Relaxed point defects in MgHfSc4N6 (C2/m)

Each is one defect in a periodic cell, named by the atoms that it adds and removes. Nearby atoms may have rearranged, and its site needn't be the most stable one. Unless it was free, the lattice is the bulk crystal's, which may come from another functional.

One N vacancy (Hf8Mg8N47Sc32), relaxed in r2SCAN:
95
Lattice="-3.7081 0 10.3679 11.0288 0 -0.0283 -3.6603 9.5103 -5.1698" pbc="T T T"
N -2.715 7.937 -3.85
N 2.792 7.93 -3.875
Hf 6.437 4.755 -2.605
Sc -1.835 6.308 -2.591
Sc 3.691 6.328 -2.596
Sc 0.949 7.926 -2.601
Sc 6.441 7.943 -2.605
Hf 3.665 9.504 -2.604
Hf -1.788 9.431 -2.519
N 1.809 3.164 -1.306
N 7.329 3.17 -1.333
N -0.857 4.751 -1.328
N 4.657 4.758 -1.35
N 1.812 6.344 -1.322
N 7.333 6.339 -1.33
N -0.943 7.935 -1.314
N 4.572 7.924 -1.325
Sc 2.827 1.6 -0.055
Sc -0.044 3.215 -0.054
Sc 8.275 1.601 -0.017
Sc 5.526 3.161 -0.014
Mg 2.75 4.742 -0.003
Mg 8.258 4.759 -0.018
Sc 0.009 6.362 0.01
Sc 5.507 6.357 -0.019
Sc -2.771 7.89 0.026
Sc 2.761 7.909 -0.008
Mg 5.501 9.507 -0.003
N 3.593 0.008 1.327
N 9.135 0.006 1.317
N 6.453 1.586 1.295
N -1.803 3.158 1.32
N 3.683 3.166 1.305
N 0.86 4.745 1.328
N 6.372 4.752 1.319
N -1.816 6.34 1.311
N 3.7 6.343 1.305
N -4.572 7.929 1.323
N 0.941 7.923 1.31
N -1.899 9.509 1.34
Sc -1.003 1.564 2.647
Sc 4.574 1.578 2.571
Sc 1.86 3.236 2.633
Sc 7.33 3.185 2.574
Hf -0.924 4.742 2.59
Hf 4.597 4.766 2.576
Sc -3.681 6.326 2.607
Sc 1.829 6.34 2.583
Sc -0.928 7.935 2.595
Sc 4.588 7.937 2.576
Hf -3.683 9.505 2.582
N 0.052 0.006 3.828
N 5.559 0 3.829
N 2.708 1.588 3.844
N 8.239 1.584 3.843
N 2.796 4.749 3.833
N -2.712 4.756 3.849
N -0.034 3.159 3.85
N 5.477 3.17 3.852
N -0.037 6.339 3.867
N 5.473 6.341 3.851
N -2.795 7.924 3.873
N 2.719 7.925 3.859
Mg 3.641 9.476 5.15
Mg 3.672 0.004 5.184
Sc 0.902 1.601 5.166
Sc 6.415 1.6 5.164
Sc -1.86 3.158 5.195
Sc 3.667 3.154 5.176
Mg -4.609 4.756 5.188
Mg 0.899 4.761 5.184
Sc -1.854 6.357 5.173
Sc 3.66 6.359 5.172
Sc -4.611 7.92 5.192
Sc 0.9 7.905 5.176
Mg -1.842 9.509 5.175
N 7.275 0.001 6.496
N -0.913 1.586 6.492
N 4.601 1.586 6.48
N -3.668 3.17 6.498
N 1.845 3.17 6.486
N -0.994 4.751 6.515
N 4.522 4.758 6.5
N -3.669 6.338 6.505
N 1.845 6.342 6.485
Sc 5.484 3.177 7.742
Hf 5.491 0 7.756
Sc -2.778 1.577 7.786
Sc 2.735 1.573 7.76
Sc -0.019 3.186 7.756
Hf -2.773 4.763 7.762
N -1.807 0.008 9.039
N 3.705 0 9.013
N 0.858 1.588 9.049
N 6.384 1.592 9.037
